Relaxed surfaces of Ti6O (P-31m)

Miller indices refer to the conventional cell with roughly a = 5.1 Å, c = 4.7 Å. A slab's termination, or an adsorbate's site, needn't be the most stable one. Unless it was free, the lattice is the bulk crystal's, which may come from another functional.

A (2-1-11) slab (4 O and 24 Ti atoms), relaxed in r2SCAN:
28
Lattice="6.9549 0 0 1.3356 6.8255 0 0 0 21.7896" pbc="T T F"
O 1.868 1.538 7.345
Ti 7.17 5.903 7.435
Ti 3.924 1.342 7.476
Ti 2.071 3.593 7.476
Ti 4.839 3.984 7.741
Ti 6.8 1.682 7.811
Ti 2.956 6.35 7.811
Ti 2.072 1.706 9.587
Ti 7.151 3.995 9.574
Ti 5.294 6.25 9.574
O 5.082 4.184 9.767
Ti 4.864 2.119 9.952
Ti 3.014 4.367 9.952
Ti 8.069 6.643 9.967
Ti 7.172 2.064 11.838
Ti 5.303 4.366 11.823
Ti 3.403 6.642 11.838
O 0 0 12.023
Ti 4.886 0.189 12.215
Ti 3.009 2.478 12.203
Ti 1.123 4.759 12.215
Ti 0.243 0.2 14.048
Ti 5.237 2.502 13.979
Ti 3.461 4.659 13.979
Ti 3.011 0.591 14.314
Ti 1.158 2.842 14.314
O 3.214 2.646 14.445
Ti 6.202 5.106 14.355

A (2-1-11) slab with CO added as an adsorbate (1 C, 5 O and 24 Ti atoms), relaxed in r2SCAN with the first 14 atoms held:
30
Lattice="6.9549 0 0 1.3356 6.8255 0 0 0 21.7896" pbc="T T F"
O 1.868 1.538 6.095
Ti 3.924 1.342 6.226
Ti 2.071 3.593 6.226
Ti 7.17 5.903 6.185
Ti 4.839 3.984 6.491
Ti 6.8 1.682 6.561
Ti 2.956 6.35 6.561
Ti 2.072 1.706 8.337
Ti 7.151 3.995 8.324
Ti 5.294 6.25 8.324
O 5.082 4.184 8.517
Ti 4.864 2.119 8.702
Ti 3.014 4.367 8.702
Ti 8.069 6.643 8.717
Ti 7.199 2.064 10.621
Ti 5.29 4.399 10.58
Ti 3.401 6.629 10.584
O 0.006 0 10.755
Ti 4.884 0.22 10.926
Ti 2.994 2.475 10.931
Ti 1.085 4.767 11.04
Ti 5.21 2.463 12.592
Ti 0.216 0.204 12.775
Ti 3.408 4.687 12.756
Ti 2.987 0.597 13.025
O 3.239 2.626 13.148
Ti 1.239 2.911 13.203
Ti 6.192 5.232 13.168
C 1.392 5.033 13.362
O 7.452 4.316 14.328

A (0001) slab (6 O and 36 Ti atoms), relaxed in r2SCAN:
42
Lattice="5.1044 0 0 0 8.841 0 0 0 28.872" pbc="T T F"
O 5.097 0 7.607
Ti 4.251 1.458 8.538
Ti 4.251 7.383 8.538
Ti 1.632 0 8.598
Ti 1.703 2.978 8.694
Ti 4.333 4.421 8.651
Ti 1.703 5.863 8.694
Ti 3.431 0 10.789
Ti 0.82 1.455 10.81
Ti 3.398 2.972 10.818
Ti 3.398 5.869 10.818
Ti 0.82 7.386 10.81
Ti 0.876 4.421 10.873
O 5.099 0 12.053
O 2.563 4.421 12.089
Ti 1.684 0 13.285
Ti 4.262 1.463 13.291
Ti 1.714 2.956 13.318
Ti 4.243 4.421 13.326
Ti 1.714 5.885 13.318
Ti 4.262 7.378 13.291
Ti 3.414 0 15.546
Ti 0.838 1.464 15.554
Ti 3.395 2.957 15.58
Ti 0.869 4.421 15.587
Ti 3.395 5.884 15.58
Ti 0.838 7.377 15.554
O 5.094 0 16.783
O 2.557 4.421 16.819
Ti 1.676 0 17.999
Ti 4.258 1.448 18.054
Ti 1.732 2.965 18.062
Ti 4.225 4.421 18.083
Ti 1.732 5.876 18.062
Ti 4.258 7.393 18.054
Ti 3.323 0 20.22
Ti 0.85 1.442 20.178
Ti 0.85 7.399 20.178
Ti 3.406 2.962 20.334
Ti 0.92 4.421 20.274
Ti 3.406 5.879 20.334
O 2.559 4.421 21.265

A (2-1-11) slab (5 O and 30 Ti atoms), relaxed in r2SCAN:
35
Lattice="6.9549 0 0 1.3356 6.8255 0 0 0 24.035" pbc="T T F"
O 1.865 1.536 7.337
Ti 7.162 5.896 7.435
Ti 3.919 1.335 7.48
Ti 2.062 3.59 7.48
Ti 6.798 1.683 7.806
Ti 4.833 3.979 7.752
Ti 2.957 6.349 7.806
Ti 2.073 1.706 9.585
Ti 7.149 3.989 9.569
Ti 5.287 6.249 9.569
O 5.076 4.179 9.784
Ti 4.864 2.11 9.956
Ti 3.005 4.368 9.956
Ti 8.069 6.643 9.952
Ti 5.303 4.366 11.832
Ti 7.175 2.064 11.863
Ti 3.403 6.645 11.863
O 0 0 12.018
Ti 4.887 0.18 12.172
Ti 2.987 2.459 12.203
Ti 1.116 4.762 12.172
Ti 0.222 0.183 14.083
Ti 5.285 2.458 14.079
Ti 3.427 4.715 14.079
O 3.214 2.646 14.251
Ti 6.218 5.119 14.45
Ti 3.003 0.576 14.466
Ti 1.142 2.837 14.466
Ti 5.333 0.477 16.229
Ti 1.492 5.143 16.229
Ti 3.457 2.846 16.283
Ti 1.129 0.929 16.6
Ti 6.228 3.235 16.555
Ti 4.371 5.491 16.555
O 6.425 5.29 16.698

A (11-21) slab (10 O and 60 Ti atoms), relaxed in r2SCAN:
70
Lattice="6.9549 0 0 -2.6712 13.6509 0 0 0 25.9272" pbc="T T F"
O -2.581 13.566 7.628
Ti -1.178 12.473 8.244
Ti 3.32 1.094 8.401
Ti 5.159 3.385 8.382
Ti 0.065 5.66 8.353
Ti 2.042 7.901 8.389
Ti 3.917 10.113 8.417
Ti 0.414 1.55 8.63
Ti 2.844 12.923 8.625
Ti 2.332 3.828 8.729
Ti 1.033 10.58 8.695
Ti 4.268 6.09 8.831
Ti -0.846 8.279 8.82
O 3.755 2.628 9.647
O 2.456 9.442 9.646
Ti 5.233 1.413 10.457
Ti 0.116 3.765 10.469
Ti 1.954 5.985 10.475
Ti -1.192 10.574 10.452
Ti 0.632 12.799 10.456
Ti 3.892 8.262 10.553
Ti 2.277 1.943 10.913
Ti 4.151 4.187 10.938
Ti 0.977 8.768 10.922
Ti 2.823 11.04 10.898
Ti -0.89 6.463 10.956
Ti -2.24 13.289 10.95
O -0.787 12.102 11.84
O 0.555 5.268 11.884
Ti 0.115 1.791 12.737
Ti 2.005 4.076 12.724
Ti 0.66 10.91 12.71
Ti 2.535 13.187 12.744
Ti 3.89 6.365 12.761
Ti -1.209 8.625 12.772
Ti 2.267 0.018 13.166
Ti 4.152 2.307 13.203
Ti 6.042 4.591 13.19
Ti 0.95 6.846 13.183
Ti 2.825 9.124 13.217
Ti 4.695 11.409 13.155
O 5.602 1.115 14.043
O 4.273 7.932 14.087
Ti 2.005 2.195 14.989
Ti 3.88 4.44 15.014
Ti -1.229 6.744 14.977
Ti 0.662 8.994 15.029
Ti 2.508 11.266 15.005
Ti -2.579 13.571 14.971
Ti -0.406 11.772 15.374
Ti 4.203 0.398 15.452
Ti 6.041 2.618 15.459
Ti 0.924 4.97 15.47
Ti 2.854 7.235 15.472
Ti 4.677 9.46 15.475
O 2.402 3.755 16.28
O 1.03 10.592 16.281
Ti 1.889 0.293 17.096
Ti 4.332 11.755 17.107
Ti 3.825 2.555 17.198
Ti 2.452 9.453 17.233
Ti 5.743 4.833 17.297
Ti 0.642 7.111 17.303
Ti 0.998 2.998 17.545
Ti 2.837 5.289 17.526
Ti -0.431 9.921 17.51
Ti 1.443 12.133 17.539
Ti 6.092 0.723 17.574
Ti 4.664 7.561 17.683
O -0.888 6.468 18.299

A (10-10) slab (4 O and 24 Ti atoms), relaxed in r2SCAN:
28
Lattice="4.724 0 0 0 5.1044 0 0 0 30.8832" pbc="T T F"
Ti 1.202 1.077 7.465
Ti 3.522 4.027 7.465
O 0 0 8.71
Ti 3.499 1.695 8.871
Ti 1.225 3.41 8.871
Ti 1.191 0.828 10.289
Ti 3.533 4.276 10.289
Ti 3.492 1.715 11.767
Ti 1.232 3.389 11.767
Ti 1.226 0.864 13.232
O 0 2.552 13.238
Ti 3.498 4.241 13.232
Ti 3.491 1.713 14.693
Ti 1.233 3.391 14.693
Ti 1.233 0.839 16.19
Ti 3.491 4.265 16.19
O 0 0 17.646
Ti 3.498 1.688 17.651
Ti 1.226 3.416 17.651
Ti 1.232 0.837 19.116
Ti 3.492 4.267 19.116
Ti 3.533 1.724 20.595
Ti 1.191 3.381 20.595
Ti 1.225 0.857 22.013
Ti 3.499 4.247 22.013
O 0 2.552 22.173
Ti 3.522 1.475 23.418
Ti 1.202 3.629 23.418

A (11-21) slab (5 O and 30 Ti atoms), relaxed in r2SCAN with the first 14 atoms held:
35
Lattice="6.9549 0 0 1.3356 6.8255 0 0 0 25.0277" pbc="T T F"
Ti 3.328 0.847 10.514
Ti 1.471 3.103 10.514
Ti 6.536 5.381 10.495
Ti 0.419 0.345 10.941
Ti 5.484 2.623 10.922
Ti 3.627 4.879 10.922
O 1.873 1.542 11.841
Ti 3.328 2.74 12.74
Ti 5.217 0.461 12.76
Ti 1.455 5.031 12.76
Ti 7.373 2.237 13.168
Ti 5.5 4.528 13.187
Ti 3.611 6.807 13.168
O 6.955 5.726 14.086
O 0.079 0.065 7.615
Ti 1.44 1.185 8.26
Ti 6.537 3.457 8.418
Ti 4.648 5.751 8.418
Ti 5.508 0.703 8.634
Ti 1.747 5.27 8.634
Ti 3.668 3.019 8.717
O 5.088 4.189 9.633
Ti 0.106 0.087 15.003
Ti 5.208 2.4 15.015
Ti 3.356 4.65 15.015
Ti 2.292 1.887 15.398
Ti 7.366 4.204 15.478
Ti 5.54 6.422 15.478
O 3.734 3.074 16.292
Ti 7.037 1.924 17.125
Ti 3.24 6.536 17.125
Ti 5.155 4.244 17.231
Ti 4.155 1.534 17.546
Ti 2.303 3.783 17.546
Ti 7.432 6.119 17.602

A (3-1-22) slab (8 O and 48 Ti atoms), relaxed in r2SCAN:
56
Lattice="6.9549 0 0 0.5375 11.2359 0 0 0 25.579" pbc="T T F"
Ti 1.191 0.185 7.527
O 5.089 2.48 7.847
Ti 5.424 0.452 7.962
Ti 3.054 2.235 7.993
Ti 0.16 2.537 8.288
Ti 4.917 4.46 8.366
Ti 2.13 4.8 8.744
Ti 6.747 6.692 8.792
Ti 1.675 9.025 9.214
Ti 3.938 7.018 9.252
O 3.726 9.038 9.288
Ti 3.667 11.12 9.541
Ti 5.765 9.17 9.649
Ti 0.24 0.258 10.067
Ti 4.893 2.178 10.077
Ti 2.089 2.458 10.509
Ti 6.752 4.412 10.509
O 1.861 4.52 10.764
Ti 3.931 4.692 10.953
Ti 1.625 6.603 10.951
Ti 5.809 6.918 11.407
Ti 3.516 8.844 11.428
Ti 0.767 9.176 11.85
Ti 5.432 11.062 11.905
O 0.539 11.223 12.117
Ti 2.083 0.135 12.294
Ti 6.742 2.046 12.384
Ti 3.969 2.364 12.782
Ti 1.651 4.324 12.797
Ti 5.832 4.642 13.195
Ti 3.536 6.553 13.285
O 5.618 6.701 13.462
Ti 0.725 6.861 13.674
Ti 5.39 8.748 13.729
Ti 2.641 9.08 14.151
Ti 7.303 11.006 14.172
Ti 3.994 0.085 14.628
Ti 1.688 1.996 14.626
O 3.758 2.168 14.815
Ti 5.822 2.275 15.07
Ti 3.53 4.23 15.07
Ti 0.726 4.509 15.502
Ti 5.379 6.43 15.512
Ti 7.347 8.754 15.93
Ti 2.49 6.804 16.038
O 2.431 8.885 16.291
Ti 2.219 10.906 16.327
Ti 4.482 8.898 16.365
Ti 3.49 1.888 16.835
Ti 6.365 11.231 16.787
Ti 0.702 2.228 17.213
Ti 5.459 4.15 17.291
Ti 2.566 4.452 17.586
Ti 7.151 6.236 17.617
O 0.53 4.208 17.732
Ti 4.429 6.503 18.052

A (0001) slab (3 O and 18 Ti atoms), relaxed in r2SCAN with the first 7 atoms held:
21
Lattice="5.1044 0 0 -2.5522 4.4205 0 0 0 27.6419" pbc="T T F"
O 0 0 12.074
Ti 1.687 0 13.304
Ti -0.843 1.461 13.304
Ti 1.709 2.96 13.304
Ti 3.417 0 15.568
Ti 0.843 1.461 15.568
Ti -1.709 2.96 15.568
O 0 0 7.631
Ti 1.658 0 8.606
Ti -0.829 1.436 8.606
Ti 1.723 2.985 8.606
Ti 3.432 0 10.827
Ti 0.836 1.448 10.827
Ti -1.716 2.972 10.827
O 0 0 16.799
Ti 1.673 0 18.056
Ti -0.836 1.449 18.056
Ti 1.716 2.972 18.056
Ti 3.382 0 20.225
Ti 0.861 1.492 20.225
Ti -1.691 2.929 20.225

A (11-22) slab (6 O and 36 Ti atoms), relaxed in r2SCAN:
42
Lattice="6.9549 0 0 0 8.841 0 0 0 23.8834" pbc="T T F"
Ti 5.767 0 7.46
Ti 5.727 3.005 7.544
Ti 5.727 5.836 7.544
O 3.816 0 7.639
Ti 1.848 0 7.799
Ti 1.567 2.934 8.004
Ti 1.567 5.907 8.004
Ti 3.887 1.493 9.057
Ti 3.899 4.421 9.093
Ti 3.887 7.348 9.057
O 1.806 4.421 9.363
Ti 6.767 1.44 9.555
Ti 6.767 7.401 9.555
Ti 6.696 4.421 9.656
Ti 2.059 0 10.783
Ti 2.073 2.987 10.849
Ti 2.073 5.854 10.849
O 0.016 0 11.057
Ti 4.904 0 11.273
Ti 4.87 2.971 11.341
Ti 4.87 5.87 11.341
Ti 0.212 1.449 12.542
Ti 0.212 7.392 12.542
Ti 0.178 4.421 12.61
O 5.066 4.421 12.827
Ti 3.009 1.433 13.035
Ti 3.009 7.408 13.035
Ti 3.022 4.421 13.1
Ti 5.341 0 14.227
Ti 5.269 2.98 14.329
Ti 5.269 5.861 14.329
O 3.276 0 14.52
Ti 1.183 0 14.79
Ti 1.195 2.928 14.826
Ti 1.195 5.913 14.826
Ti 3.514 1.486 15.879
Ti 3.514 7.355 15.879
Ti 3.234 4.421 16.084
O 1.265 4.421 16.244
Ti 6.31 1.415 16.339
Ti 6.31 7.426 16.339
Ti 6.27 4.421 16.423

A (10-11) slab (4 O and 24 Ti atoms), relaxed in r2SCAN:
28
Lattice="5.1044 0 0 2.5522 6.4697 0 0 0 27.0244" pbc="T T F"
Ti 4.347 5.959 7.536
Ti 0.92 2.079 8.023
Ti 6.872 4.957 8.506
O 2.544 3.044 8.606
Ti 3.341 1.146 8.952
Ti 4.276 3.849 9.383
Ti 0.845 0.12 10.023
Ti 1.721 2.935 10.58
Ti 5.967 5.572 11.037
Ti 4.273 1.902 11.673
O 5.092 -0.001 11.91
Ti 3.416 4.583 12.103
Ti 1.695 0.888 12.744
Ti 5.957 3.554 13.23
Ti 6.804 6.365 13.795
Ti 3.409 2.561 14.281
Ti 4.24 5.336 14.921
O 5.117 3.45 15.114
Ti 0.832 1.548 15.351
Ti 6.793 4.348 15.987
Ti 3.384 0.514 16.445
Ti 4.259 3.329 17.002
Ti 3.38 6.07 17.642
Ti 1.763 2.303 18.072
O 2.561 0.405 18.419
Ti 5.889 4.962 18.518
Ti 4.184 1.37 19.002
Ti 3.31 3.961 19.488

A (21-32) slab (16 O and 96 Ti atoms), relaxed in r2SCAN:
112
Lattice="11.2487 0 0 0.6647 13.8939 0 0 0 25.6122" pbc="T T F"
O 0.748 13.817 7.556
Ti 5.721 4.933 7.808
Ti 3.957 7.071 7.82
Ti 5.989 11.89 7.769
Ti 3.544 0.105 7.864
Ti 1.876 12.372 7.993
Ti 1.585 5.464 8.078
Ti 3.334 3.127 8.172
Ti 3.691 10.082 8.2
Ti 0.983 1.422 8.414
Ti 10.585 3.758 8.586
Ti 1.401 8.256 8.623
O 4.985 8.592 8.643
Ti 10.954 10.582 8.592
O 4.587 1.62 8.666
Ti 10.598 13.578 8.873
Ti 8.224 2.006 8.99
Ti 8.664 8.9 8.968
Ti 10.424 6.561 9.063
Ti 5.874 0.135 9.357
Ti 6.178 7.076 9.418
Ti 8.309 11.77 9.423
Ti 7.987 4.859 9.486
Ti 5.718 2.943 9.796
Ti 6.077 9.907 9.792
Ti 3.928 5.268 9.853
Ti 4.289 12.206 9.876
O 9.285 3.317 10.095
O 9.622 10.274 10.084
Ti 3.303 1.306 10.325
Ti 1.607 3.585 10.26
Ti 3.674 8.227 10.31
Ti 1.953 10.509 10.275
Ti 10.559 1.773 10.657
Ti 1.395 6.468 10.781
Ti 10.907 8.752 10.752
Ti 1.723 13.424 10.787
Ti 8.181 0.06 11.147
Ti 8.533 7.023 11.18
Ti 10.604 11.726 11.177
Ti 10.273 4.723 11.255
O 2.656 4.931 11.481
O 2.976 11.894 11.457
Ti 6.286 5.199 11.625
Ti 6.61 12.134 11.611
Ti 7.991 2.964 11.68
Ti 8.325 9.915 11.654
Ti 3.951 3.42 12.072
Ti 4.272 10.368 12.074
Ti 5.658 1.158 12.173
Ti 5.998 8.109 12.203
Ti 1.604 1.648 12.547
Ti 3.687 6.346 12.611
Ti 1.967 8.597 12.565
Ti 3.996 13.292 12.622
O 7.283 6.617 12.818
O 7.611 13.559 12.794
Ti 10.898 6.884 12.991
Ti 1.678 11.579 13.048
Ti 11.207 13.83 13.001
Ti 1.377 4.634 13.065
Ti 8.571 5.124 13.439
Ti 8.896 12.067 13.409
Ti 10.278 2.862 13.541
Ti 10.623 9.808 13.538
Ti 6.238 3.318 13.932
Ti 7.943 1.083 13.988
Ti 8.284 8.042 14.001
Ti 6.569 10.261 13.958
O 0.325 1.351 14.131
O 0.67 8.282 14.155
Ti 3.957 1.56 14.357
Ti 4.29 8.45 14.435
Ti 6.361 13.153 14.432
Ti 6.048 6.222 14.465
Ti 1.922 6.752 14.825
Ti 2.25 13.708 14.832
Ti 3.987 11.424 14.86
Ti 3.67 4.509 14.956
Ti 10.926 4.976 15.287
Ti 1.692 9.667 15.337
Ti 11.22 11.949 15.302
Ti 1.374 2.697 15.352
O 4.945 2.965 15.517
O 5.273 9.902 15.528
Ti 10.606 7.97 15.736
Ti 10.302 1.015 15.759
Ti 8.512 3.339 15.816
Ti 8.817 10.269 15.82
Ti 6.242 1.423 16.126
Ti 6.585 8.406 16.19
Ti 8.716 13.101 16.194
Ti 8.356 6.147 16.256
Ti 4.47 13.615 16.55
Ti 6.006 4.276 16.622
Ti 6.23 11.276 16.645
Ti 4.296 6.598 16.739
O 9.642 4.662 16.947
Ti 3.645 2.524 17.026
Ti 3.94 9.594 17.02
O 9.909 11.584 16.97
Ti 2.245 11.92 16.989
Ti 1.998 4.86 17.198
Ti 10.896 3.155 17.44
Ti 11.203 10.094 17.413
Ti 1.396 0.818 17.535
Ti 1.77 7.804 17.62
Ti 10.686 6.177 17.748
Ti 8.509 1.349 17.804
Ti 8.905 8.286 17.843
Ti 10.938 13.105 17.792
O 2.897 6.359 18.056

A (11-23) slab (16 O and 96 Ti atoms), relaxed in r2SCAN:
112
Lattice="10.0239 0 0 2.2263 15.8698 0 0 0 25.4209" pbc="T T F"
O 0.266 0.125 7.536
Ti 1.96 0.952 7.599
Ti 0.544 3.64 7.688
Ti 9.258 6.176 7.672
Ti 8.005 8.866 7.728
Ti 6.613 11.484 7.683
Ti 5.42 14.051 7.701
Ti 4.445 2.184 8.534
Ti 10.491 10.084 8.514
Ti 2.866 4.69 8.635
Ti 1.579 7.302 8.629
O 6.169 3.03 8.732
O 2.208 10.937 8.746
Ti 8.949 12.636 8.658
Ti 7.666 15.265 8.666
Ti 9.387 1.305 8.788
Ti 7.94 3.901 8.773
Ti 3.992 11.81 8.781
Ti 2.853 14.557 8.791
Ti 6.826 6.601 8.857
Ti 5.467 9.294 8.861
Ti 1.703 2.435 9.866
Ti 10.334 5.093 9.917
Ti 9.154 7.808 9.917
Ti 7.846 10.398 9.917
Ti 6.418 12.987 9.935
Ti 5.18 15.716 9.87
O 2.212 5.994 10.042
Ti 6.683 1.615 10.149
Ti 11.444 12.217 10.148
O 8.3 13.943 10.06
Ti 5.377 4.282 10.153
Ti 4.098 6.94 10.155
Ti 2.725 9.55 10.154
Ti 10.196 14.857 10.193
Ti 0.343 0.175 11.149
Ti 6.496 8.11 11.127
Ti 9.043 2.826 11.189
Ti 7.778 5.426 11.204
Ti 5.117 10.76 11.208
Ti 3.833 13.353 11.195
O 2.215 1.087 11.377
O 8.35 9.03 11.412
Ti 4.109 1.994 11.483
Ti 2.827 4.687 11.518
Ti 1.545 7.276 11.531
Ti 10.212 9.972 11.542
Ti 7.642 15.22 11.547
Ti 8.903 12.638 11.558
Ti 6.512 3.2 12.534
Ti 5.192 5.847 12.527
Ti 3.892 8.465 12.529
Ti 2.589 11.124 12.541
Ti 7.773 0.528 12.565
Ti 11.282 13.76 12.569
O 8.369 4.098 12.709
O 4.435 12.044 12.712
Ti 1.522 2.382 12.852
Ti 10.215 5.018 12.88
Ti 8.912 7.677 12.892
Ti 7.612 10.295 12.894
Ti 6.292 12.942 12.887
Ti 5.031 15.614 12.856
Ti 5.162 0.922 13.874
Ti 3.901 3.504 13.863
Ti 2.592 6.17 13.879
Ti 11.259 8.866 13.89
Ti 9.977 11.455 13.902
Ti 8.695 14.148 13.938
O 4.453 7.112 14.009
O 10.589 15.055 14.044
Ti 8.971 2.789 14.226
Ti 7.687 5.382 14.213
Ti 5.026 10.716 14.217
Ti 3.761 13.316 14.232
Ti 0.211 0.097 14.272
Ti 6.308 8.032 14.294
Ti 2.608 1.284 15.228
Ti 1.36 3.925 15.273
Ti 10.079 6.592 15.267
Ti 8.706 9.202 15.266
Ti 7.427 11.86 15.268
Ti 6.121 14.527 15.272
O 4.504 2.199 15.361
O 10.592 10.147 15.379
Ti 6.386 3.154 15.486
Ti 4.958 5.744 15.504
Ti 3.65 8.334 15.503
Ti 2.47 11.049 15.504
Ti 7.624 0.426 15.551
Ti 11.101 13.707 15.555
Ti 9.951 1.584 16.63
Ti 8.812 4.332 16.64
Ti 7.337 6.847 16.56
Ti 5.977 9.541 16.564
Ti 4.864 12.241 16.648
Ti 3.417 14.837 16.633
O 10.596 5.205 16.675
O 6.635 13.112 16.688
Ti 5.138 0.877 16.755
Ti 3.855 3.506 16.763
Ti 11.225 8.84 16.792
Ti 9.938 11.452 16.786
Ti 2.313 6.058 16.907
Ti 8.359 13.958 16.887
Ti 7.384 2.091 17.72
Ti 6.191 4.658 17.738
Ti 4.799 7.276 17.693
Ti 3.546 9.966 17.749
Ti 2.236 12.502 17.733
Ti 10.844 15.189 17.822
O 0.288 0.147 17.885

A (20-21) slab (6 O and 36 Ti atoms), relaxed in r2SCAN:
42
Lattice="5.1044 0 0 2.5522 10.431 0 0 0 26.3136" pbc="T T F"
Ti 6.607 7.88 7.537
Ti 5.951 5.038 7.895
O 2.484 6.197 8.06
Ti 1.775 2.35 8.175
Ti 3.518 9.814 8.391
Ti 4.212 7.154 8.676
Ti 3.244 4.457 9.012
Ti 4.39 1.771 9.245
Ti 5.942 9.339 9.67
Ti 1.68 6.659 10.02
O 7.632 10.429 10.099
Ti 5.93 3.817 10.332
Ti 1.674 1.11 10.632
Ti 3.425 8.723 10.966
Ti 4.241 6.003 11.334
Ti 3.424 3.124 11.589
Ti 4.287 0.503 11.98
O 5.075 4.272 12.167
Ti 5.959 8.072 12.321
Ti 1.67 5.397 12.69
Ti 0.843 2.552 12.977
Ti 4.262 10.285 13.337
Ti 3.434 7.439 13.624
Ti 4.25 4.765 13.992
O 5.133 8.564 14.147
Ti 3.37 1.902 14.333
Ti 6.785 9.712 14.724
Ti 5.968 6.834 14.979
Ti 1.679 4.114 15.348
Ti 0.878 1.296 15.681
Ti 4.279 9.019 15.982
O 2.576 2.407 16.214
Ti 3.424 6.177 16.293
Ti 4.266 3.498 16.644
Ti 3.267 0.635 17.069
Ti 6.965 8.379 17.301
Ti 5.997 5.682 17.638
Ti 1.586 3.023 17.922
Ti 0.778 0.055 18.139
O 2.62 6.64 18.253
Ti 4.258 7.799 18.418
Ti 3.601 4.956 18.776

A (3-1-22) slab (8 O and 48 Ti atoms), relaxed in r2SCAN+rVV10:
56
Lattice="6.9374 0 0 0.536 11.2075 0 0 0 25.5496" pbc="T T F"
Ti 1.191 0.175 7.52
O 5.078 2.469 7.841
Ti 5.408 0.443 7.955
Ti 3.046 2.229 7.985
Ti 0.163 2.53 8.279
Ti 4.908 4.45 8.354
Ti 2.12 4.787 8.733
Ti 6.731 6.674 8.778
Ti 3.925 7 9.24
Ti 1.669 9.001 9.204
O 3.716 9.017 9.282
Ti 3.656 11.093 9.537
Ti 5.751 9.149 9.643
Ti 0.24 0.257 10.06
Ti 4.884 2.172 10.069
Ti 2.084 2.451 10.5
Ti 6.734 4.399 10.5
O 1.856 4.509 10.751
Ti 3.922 4.68 10.939
Ti 1.622 6.587 10.94
Ti 5.793 6.9 11.393
Ti 3.507 8.821 11.418
Ti 0.765 9.152 11.839
Ti 5.418 11.035 11.893
O 0.538 11.195 12.105
Ti 2.079 0.136 12.285
Ti 6.726 2.043 12.371
Ti 3.958 2.36 12.767
Ti 1.647 4.311 12.783
Ti 5.816 4.628 13.179
Ti 3.526 6.535 13.265
O 5.603 6.683 13.444
Ti 0.723 6.843 13.657
Ti 5.377 8.727 13.71
Ti 2.634 9.057 14.132
Ti 7.285 10.979 14.157
Ti 3.983 0.084 14.61
Ti 1.683 1.991 14.611
O 3.749 2.162 14.798
Ti 5.809 2.272 15.049
Ti 3.521 4.22 15.05
Ti 0.722 4.499 15.481
Ti 5.365 6.414 15.49
Ti 7.327 8.73 15.907
Ti 2.485 6.785 16.013
O 2.425 8.861 16.268
Ti 4.472 8.878 16.346
Ti 2.216 10.878 16.31
Ti 3.485 1.884 16.817
Ti 6.347 11.204 16.771
Ti 0.697 2.221 17.195
Ti 5.442 4.141 17.27
Ti 2.559 4.442 17.564
Ti 7.135 6.228 17.595
O 0.527 4.202 17.709
Ti 4.414 6.495 18.03

A (11-21) slab (5 O and 30 Ti atoms), relaxed in r2SCAN+rVV10 with the first 14 atoms held:
35
Lattice="6.9374 0 0 1.3323 6.8082 0 0 0 24.9999" pbc="T T F"
O 0 0 10.931
Ti 1.451 1.195 11.83
Ti 6.52 3.478 11.847
Ti 4.666 5.731 11.847
Ti 5.486 0.695 12.254
Ti 3.618 2.979 12.271
Ti 1.735 5.251 12.254
O 5.069 4.173 13.17
Ti 3.319 0.843 14.086
Ti 1.465 3.096 14.086
Ti 6.52 5.368 14.069
Ti 0.417 0.344 14.511
Ti 5.472 2.616 14.494
Ti 3.618 4.868 14.494
Ti 7.795 6.418 7.417
Ti 4.643 1.94 7.472
Ti 2.796 4.184 7.472
Ti 1.793 1.476 7.786
Ti 6.855 3.791 7.894
Ti 5.037 6 7.894
O 3.213 2.645 8.725
Ti 6.527 1.52 9.545
Ti 2.745 6.113 9.545
Ti 4.65 3.828 9.623
Ti 3.591 1.074 10.004
Ti 1.743 3.318 10.004
Ti 6.831 5.624 10.015
O 1.862 1.533 15.375
Ti 3.279 2.7 16.291
Ti 5.194 0.46 16.374
Ti 1.449 5.009 16.374
Ti 7.353 2.26 16.592
Ti 3.63 6.782 16.592
Ti 5.495 4.524 16.745
O 6.855 5.643 17.385

A (0001) slab (3 O and 18 Ti atoms), relaxed in r2SCAN+rVV10 with the first 7 atoms held:
21
Lattice="5.0914 0 0 -2.5457 4.4093 0 0 0 27.6101" pbc="T T F"
O 0 0 12.062
Ti 1.684 0 13.288
Ti -0.842 1.459 13.288
Ti 1.704 2.951 13.288
Ti 3.407 0 15.548
Ti 0.842 1.459 15.548
Ti -1.704 2.951 15.548
O 0 0 7.624
Ti 1.656 0 8.599
Ti -0.828 1.434 8.599
Ti 1.718 2.975 8.599
Ti 3.422 0 10.819
Ti 0.835 1.446 10.819
Ti -1.711 2.963 10.819
O 0 0 16.775
Ti 1.67 0 18.028
Ti -0.835 1.446 18.028
Ti 1.711 2.963 18.028
Ti 3.374 0 20.197
Ti 0.859 1.488 20.197
Ti -1.687 2.922 20.197

A (3-1-21) slab (7 O and 42 Ti atoms), relaxed in r2SCAN+rVV10:
49
Lattice="6.9374 0 0 -2.4044 9.7052 0 0 0 25.3884" pbc="T T F"
Ti 1.397 8.694 7.586
Ti 4.458 8.894 7.682
O 1.291 6.654 7.837
Ti 3.333 6.507 7.962
Ti -0.716 6.85 8.297
Ti 5.264 4.202 8.443
Ti 1.075 4.746 8.678
Ti 0.132 2.008 8.995
Ti 2.994 2.366 9.154
O 6.908 0.024 9.513
Ti -0.347 9.415 9.489
Ti 4.852 0.227 9.731
Ti 1.527 7.245 9.985
Ti 4.296 7.766 10.261
Ti 3.423 5.036 10.392
Ti -0.758 5.492 10.74
Ti 5.25 2.875 10.97
O 3.184 3.087 11.095
Ti 1.138 3.3 11.222
Ti 0.191 0.667 11.515
Ti 2.99 1.12 11.766
Ti -0.345 8.137 12.07
Ti 2.425 8.607 12.326
Ti 1.534 5.965 12.594
O -0.536 6.162 12.694
Ti 4.331 6.358 12.795
Ti 3.44 3.716 13.063
Ti -0.727 4.186 13.318
Ti 5.28 1.498 13.622
Ti 1.141 1.951 13.874
Ti -2.21 9.023 14.166
O 2.681 9.236 14.294
Ti 0.615 9.448 14.419
Ti -0.314 6.831 14.648
Ti 2.442 7.287 14.996
Ti 1.569 4.557 15.127
Ti 4.338 5.078 15.404
Ti 3.418 2.391 15.658
O 1.362 2.593 15.875
Ti 6.213 2.908 15.9
Ti 5.275 0.252 16.234
Ti 1.2 0.61 16.393
Ti 4.791 7.577 16.71
Ti 0.601 8.121 16.946
Ti -0.356 5.473 17.091
Ti 2.533 5.817 17.427
O 4.574 5.669 17.551
Ti 1.408 3.429 17.706
Ti 4.468 3.629 17.802
